Relaxed surfaces of La2AlRuO6 (P21/c)

Miller indices refer to the conventional cell with roughly a = 7.8 Å, b = 5.4 Å, c = 5.5 Å, beta = 90.1°. A slab's termination, or an adsorbate's site, needn't be the most stable one. Unless it was free, the lattice is the bulk crystal's, which may come from another functional.

A (010) slab (4 Al, 8 La, 24 O and 4 Ru atoms, net moment 4 μB), relaxed in r2SCAN with the first 16 atoms held:
40
Lattice="5.4343 0 0 -0.2438 7.8518 0 0 0 26.6813" pbc="T T F"
O 2.526 5.989 11.618
Al 2.717 0 11.966
La 0.077 1.891 11.961
Ru 2.595 3.926 11.966
La 5.113 5.961 11.971
O 2.664 1.862 12.315
O 0.966 4.285 13.072
O 1.089 7.626 13.317
O 3.806 7.626 13.365
O 3.683 4.285 13.609
O -0.053 1.862 14.366
Al 0 0 14.715
La 2.795 1.891 14.72
Ru -0.122 3.926 14.715
La 2.396 5.961 14.71
O 5.243 5.989 15.063
O 3.513 3.92 8.12
O 1.443 7.707 8.281
O 5.299 1.8 8.895
La 2.678 1.846 9.078
Ru 5.134 3.84 9.158
La 2.464 5.802 9.2
Al 0.198 0.007 9.362
O 5.049 5.987 9.445
O 1.495 3.658 10.245
O 4.009 0.204 10.493
O 1.265 0.192 10.795
O 4.337 3.707 10.984
O 1.62 3.707 15.697
O 3.983 0.192 15.886
O 1.292 0.204 16.188
O 4.213 3.658 16.436
O 2.332 5.987 17.236
Al 2.915 0.007 17.319
Ru 2.417 3.84 17.524
La 5.182 5.802 17.481
La -0.039 1.846 17.603
O 2.582 1.8 17.787
O 4.161 7.707 18.401
O 0.796 3.92 18.561
